Relaxed structures: F-43m AgI(100) on F-43m ScAuSn(100)

2 cells of AgI(100) on 2 of ScAuSn(100), with [001] along [001]; the film is strained by −1.0% and −1.0% in the plane and +1.8% along its normal. The learned potential PET-MAD placed the film on the substrate, for up to three pairs of terminations. DFT then relaxed up to 6 Å on each side of the interface, with the rest of the substrate held and the rest of the film rigid, and the same atoms of each slab alone.

The interface (12 Ag, 14 Au, 12 I, 14 Sc and 14 Sn atoms), relaxed in r2SCAN+rVV10:
66
Lattice="4.5607 4.5607 0 -4.5607 4.5607 0 0 0 53.76" pbc="T T F"
Au -0.004 2.28 6.632
Sn -2.1 6.84 7.658
Sn 2.099 6.841 7.662
Sc 0.003 4.72 7.887
Sc 0.002 8.961 7.882
Au -2.282 4.561 9.414
Au 2.282 4.559 9.415
Sc -2.28 2.28 10.999
Sn 0.001 4.565 11.031
Sc -2.279 6.84 10.999
Sn 0.001 9.117 11.03
Au 0 2.28 12.616
Au 0 6.841 12.616
Sc 0 0 14.228
Sn -2.28 2.28 14.228
Sn 2.28 2.28 14.228
Sc 0 4.561 14.228
Au -2.28 4.561 15.841
Au 2.28 4.561 15.841
Sn 0 0 17.453
Sc -2.28 2.28 17.453
Sc 2.28 2.28 17.453
Sn 0 4.561 17.453
Au 0 2.28 19.066
Au 0 6.841 19.066
Sc 0 0 20.678
Sn -2.28 2.28 20.678
Sn 2.28 2.28 20.678
Sc 0 4.561 20.678
Au -2.28 4.561 22.291
Au 2.28 4.561 22.291
Sc 2.28 2.28 23.899
Sn -4.56 4.559 23.883
Sn -0.001 4.559 23.883
Sc 2.28 6.84 23.899
Au -0.001 2.277 25.486
Au -0.001 6.839 25.486
Sc 0.017 4.558 27.068
Sc 4.539 4.558 27.069
Sn 2.279 2.348 27.15
Sn 2.279 6.773 27.152
Au -2.282 4.562 28.503
Ag 2.275 4.56 28.795
I -4.516 4.518 30.453
I -0.053 4.514 30.456
Ag 0.006 2.23 32.1
Ag 0.006 6.794 32.09
I -2.275 6.795 33.752
I 2.281 6.79 33.751
Ag -2.292 4.512 35.415
Ag 2.269 4.512 35.415
I -0.012 4.512 37.072
I -0.012 9.072 37.072
Ag -0.012 2.231 38.73
Ag -0.012 6.792 38.73
I -2.292 6.792 40.387
I 2.269 6.792 40.387
Ag -2.292 4.512 42.045
Ag 2.269 4.512 42.045
I -0.023 4.513 43.727
I 0.001 9.071 43.719
Ag 0.021 2.22 45.474
Ag 0.009 6.8 45.481
Ag -2.341 4.526 46.354
I 2.289 2.546 47.119
I 2.291 6.503 47.109

The strained slab of F-43m AgI(100) alone (12 Ag and 12 I atoms), relaxed in r2SCAN+rVV10:
24
Lattice="4.5607 4.5607 0 -4.5607 4.5607 0 0 0 30.24" pbc="T T F"
I -0.636 4.495 6.71
I 0.015 9.054 6.914
Ag 1.948 4.49 7.399
Ag 0.121 2.369 8.409
Ag 0.121 6.619 8.417
I -2.235 6.792 10.158
I 2.331 6.772 10.158
Ag -2.303 4.501 11.826
Ag 2.258 4.501 11.826
I -0.022 4.501 13.483
I -0.022 9.062 13.483
Ag -0.022 2.221 15.141
Ag -0.022 6.782 15.141
I -2.303 6.782 16.798
I 2.258 6.782 16.798
Ag -2.303 4.501 18.456
Ag 2.258 4.501 18.456
I -0.033 4.503 20.138
I -0.009 9.06 20.13
Ag 0.01 2.21 21.885
Ag -0.001 6.789 21.892
Ag -2.351 4.515 22.764
I 2.278 2.535 23.53
I 2.281 6.492 23.52

The interface (12 Ag, 14 Au, 12 I, 14 Sc and 14 Sn atoms), relaxed in r2SCAN+rVV10:
66
Lattice="4.5607 4.5607 0 -4.5607 4.5607 0 0 0 56" pbc="T T F"
Au -0.004 2.28 6.899
Sn -2.1 6.84 7.926
Sn 2.099 6.841 7.929
Sc 0.002 8.961 8.15
Sc 0.003 4.72 8.154
Au -2.282 4.561 9.682
Au 2.282 4.559 9.683
Sc -2.28 2.28 11.267
Sn 0.001 4.565 11.298
Sc -2.279 6.84 11.267
Sn 0.001 9.117 11.298
Au 0 2.28 12.883
Au 0 6.841 12.883
Sc 0 0 14.496
Sn -2.28 2.28 14.496
Sn 2.28 2.28 14.496
Sc 0 4.561 14.496
Au -2.28 4.561 16.108
Au 2.28 4.561 16.108
Sn 0 0 17.721
Sc -2.28 2.28 17.721
Sc 2.28 2.28 17.721
Sn 0 4.561 17.721
Au 0 2.28 19.333
Au 0 6.841 19.333
Sc 0 0 20.946
Sn -2.28 2.28 20.946
Sn 2.28 2.28 20.946
Sc 0 4.561 20.946
Au -2.28 4.561 22.558
Au 2.28 4.561 22.558
Sc -2.279 2.285 24.17
Sc 2.277 2.277 24.172
Sn -0.002 4.557 24.166
Sn 4.558 4.561 24.174
Au 0.003 2.281 25.765
Au 0 6.837 25.75
Sn 2.283 2.334 27.434
Sc 0.111 4.566 27.404
Sc 4.37 4.551 27.415
Sn 2.267 6.758 27.421
Au -2.476 4.545 28.786
I 0.187 4.453 30.131
Ag 0.216 7.532 30.163
Ag 0.189 1.2 30.41
I -1.977 2.12 32.097
I -1.977 6.796 32.08
Ag -1.853 4.473 33.677
Ag 2.675 4.453 33.776
I -4.166 4.443 35.393
I 0.395 4.443 35.393
Ag 0.395 2.162 37.05
Ag 0.395 6.723 37.05
I -1.885 2.162 38.708
I -1.885 6.723 38.708
Ag -1.885 4.443 40.365
Ag 2.675 4.443 40.365
I -4.166 4.443 42.023
I 0.395 4.443 42.023
Ag 0.389 2.181 43.678
Ag 0.393 6.705 43.679
I -1.886 2.167 45.384
I -1.889 6.732 45.379
Ag -2.697 4.463 46.83
Ag 3.473 4.456 46.83
I -4.175 4.377 49.088

The strained slab of F-43m AgI(100) alone (12 Ag and 12 I atoms), relaxed in r2SCAN+rVV10:
24
Lattice="4.5607 4.5607 0 -4.5607 4.5607 0 0 0 34.56" pbc="T T F"
I -0.099 4.417 6.987
Ag 0.656 2.963 9.116
Ag 0.689 5.879 9.094
I -1.728 2.131 10.582
I -1.724 6.7 10.553
Ag -1.92 4.424 12.224
Ag 2.654 4.393 12.234
I -4.168 4.449 13.899
I 0.392 4.449 13.899
Ag 0.392 2.168 15.556
Ag 0.392 6.729 15.556
I -1.888 2.168 17.213
I -1.888 6.729 17.213
Ag -1.888 4.449 18.871
Ag 2.673 4.449 18.871
I -4.168 4.449 20.529
I 0.392 4.449 20.529
Ag 0.386 2.187 22.184
Ag 0.391 6.712 22.185
I -1.888 2.173 23.89
I -1.892 6.738 23.885
Ag -2.7 4.469 25.335
Ag 3.47 4.462 25.335
I -4.177 4.383 27.593
